Relaxed structures: Im-3m Na(110) on Pm-3m MgPd(110)

9 cells of Na(110) on 8 of MgPd(110), with [1-1-1] along [1-11]; the film is strained by +0.1% and +0.1% in the plane and +0.1% along its normal. The learned potential PET-MAD placed the film on the substrate, for up to three pairs of terminations. DFT then relaxed up to 6 Å on each side of the interface, with the rest of the substrate held and the rest of the film rigid, and the same atoms of each slab alone.

The interface (Mg48Na36Pd48), relaxed in r2SCAN+rVV10:
132
Lattice="6.2844 8.8875 0 -6.2844 8.8875 0 0 0 35.84" pbc="T T F"
Mg -0.001 2.223 6.564
Mg -3.143 6.667 6.564
Mg -0.001 6.667 6.564
Mg 3.142 6.667 6.564
Mg -3.143 11.111 6.564
Mg -0.001 11.111 6.564
Mg 3.142 11.111 6.564
Mg -0.001 15.555 6.564
Pd -1.571 4.445 6.793
Pd 1.571 4.445 6.793
Pd -4.713 8.888 6.793
Pd -1.571 8.888 6.793
Pd 1.571 8.888 6.793
Pd 4.714 8.888 6.793
Pd -1.571 13.332 6.793
Pd 1.571 13.332 6.793
Mg 0 -0.001 8.89
Pd -1.571 2.221 8.854
Pd 1.571 2.221 8.854
Mg -3.142 4.442 8.89
Mg 0 4.442 8.89
Mg 3.142 4.442 8.89
Pd -4.713 6.665 8.854
Pd -1.571 6.665 8.854
Pd 1.571 6.664 8.854
Pd 4.714 6.665 8.854
Mg -3.142 8.886 8.89
Mg 0 8.886 8.89
Mg 3.142 8.886 8.89
Pd -1.571 11.108 8.854
Pd 1.571 11.108 8.854
Mg 0 13.33 8.89
Mg 0 2.222 11.074
Pd -1.571 4.444 11.074
Pd 1.571 4.444 11.074
Mg -3.142 6.666 11.074
Mg 0 6.666 11.074
Mg 3.142 6.666 11.074
Pd -4.713 8.887 11.074
Pd -1.571 8.887 11.074
Pd 1.571 8.887 11.074
Pd 4.713 8.887 11.074
Mg -3.142 11.109 11.074
Mg 0 11.109 11.074
Mg 3.142 11.109 11.074
Pd -1.571 13.331 11.074
Pd 1.571 13.331 11.074
Mg 0 15.553 11.074
Mg -0.01 4.441 13.291
Mg 3.144 4.445 13.283
Pd -4.691 6.67 13.272
Pd -1.573 6.667 13.282
Pd 1.549 6.668 13.267
Pd 4.714 6.671 13.258
Mg -6.277 8.893 13.286
Mg -3.129 8.895 13.299
Mg -0.007 8.897 13.309
Mg 3.13 8.896 13.29
Pd -4.706 11.113 13.279
Pd -1.566 11.118 13.289
Pd 1.568 11.111 13.296
Pd 4.712 11.106 13.283
Mg 0.013 13.331 13.294
Mg 3.144 13.327 13.305
Mg 3.119 6.683 15.444
Mg 0.018 15.553 15.45
Mg 0.017 2.217 15.507
Pd -1.565 4.437 15.508
Pd 1.565 4.454 15.463
Mg -3.112 6.662 15.537
Mg -0.034 6.679 15.524
Pd -4.694 8.888 15.48
Pd -1.577 8.902 15.527
Pd 1.557 8.902 15.509
Pd 4.711 8.892 15.466
Mg -3.135 11.121 15.527
Mg 3.153 11.11 15.532
Pd -1.565 13.343 15.473
Pd 1.582 13.33 15.516
Mg -0.011 11.122 15.551
Pd 4.699 6.677 17.535
Pd 1.571 6.687 17.604
Pd 1.544 15.548 17.614
Pd -1.507 2.223 17.691
Mg 0.048 4.443 17.707
Mg 3.144 4.504 17.669
Mg 3.162 8.889 17.739
Pd -4.698 11.12 17.692
Pd -1.611 11.123 17.749
Pd 1.59 11.119 17.694
Mg -0.009 17.741 17.676
Mg -3.119 4.434 17.774
Pd -1.569 6.673 17.788
Mg -3.187 8.889 17.756
Mg 0.001 8.913 17.778
Mg -0.014 13.356 17.753
Na 3.384 10.893 20.294
Na 0.128 11.447 20.309
Na -1.273 15.589 20.32
Na 0.483 1.301 20.383
Na -4.173 6.149 20.366
Na 1.592 7.362 20.386
Na -3.252 12.137 20.401
Na -0.882 4.992 20.55
Na -1.839 8.627 20.563
Na 4.24 8.742 23.302
Na 2.825 12.733 23.348
Na -0.607 13.639 23.318
Na 2.203 5.672 23.383
Na -4.857 7.837 23.372
Na 0.8 9.656 23.36
Na 0.031 2.855 23.467
Na -1.333 6.763 23.533
Na -2.699 10.671 23.497
Na -0.638 4.78 26.367
Na 1.457 7.742 26.367
Na -2.034 8.73 26.367
Na -5.526 9.717 26.367
Na 3.552 10.705 26.367
Na 0.061 11.692 26.367
Na -3.431 12.68 26.367
Na 2.155 14.655 26.367
Na -1.336 15.642 26.367
Na 0.061 2.809 29.324
Na 2.156 5.771 29.324
Na -1.336 6.759 29.324
Na -4.827 7.746 29.324
Na 4.25 8.734 29.324
Na 0.759 9.721 29.324
Na -2.732 10.709 29.324
Na 2.854 12.684 29.324
Na -0.637 13.671 29.324

The strained slab of Im-3m Na(110) alone (Na36), relaxed in r2SCAN+rVV10:
36
Lattice="6.2844 8.8875 0 -6.2844 8.8875 0 0 0 22.4" pbc="T T F"
Na -0.599 4.832 6.819
Na 1.485 7.792 6.829
Na -2.068 8.741 6.834
Na -5.558 9.771 6.84
Na 3.574 10.688 6.8
Na 0.031 11.685 6.816
Na -3.452 12.707 6.844
Na 2.162 14.64 6.81
Na -1.324 15.659 6.821
Na 0.066 2.825 9.688
Na 2.12 5.797 9.717
Na -1.351 6.766 9.719
Na -4.839 7.737 9.697
Na 4.247 8.742 9.708
Na 0.739 9.742 9.717
Na -2.753 10.697 9.709
Na 2.855 12.683 9.71
Na -0.681 13.669 9.713
Na -0.639 4.784 12.642
Na 1.456 7.746 12.642
Na -2.035 8.734 12.642
Na -5.527 9.721 12.642
Na 3.551 10.709 12.642
Na 0.06 11.696 12.642
Na -3.432 12.684 12.642
Na 2.154 14.659 12.642
Na -1.337 15.646 12.642
Na 0.06 2.813 15.6
Na 2.155 5.776 15.6
Na -1.337 6.763 15.6
Na -4.828 7.75 15.6
Na 4.249 8.738 15.6
Na 0.758 9.726 15.6
Na -2.733 10.713 15.6
Na 2.853 12.688 15.6
Na -0.639 13.675 15.6
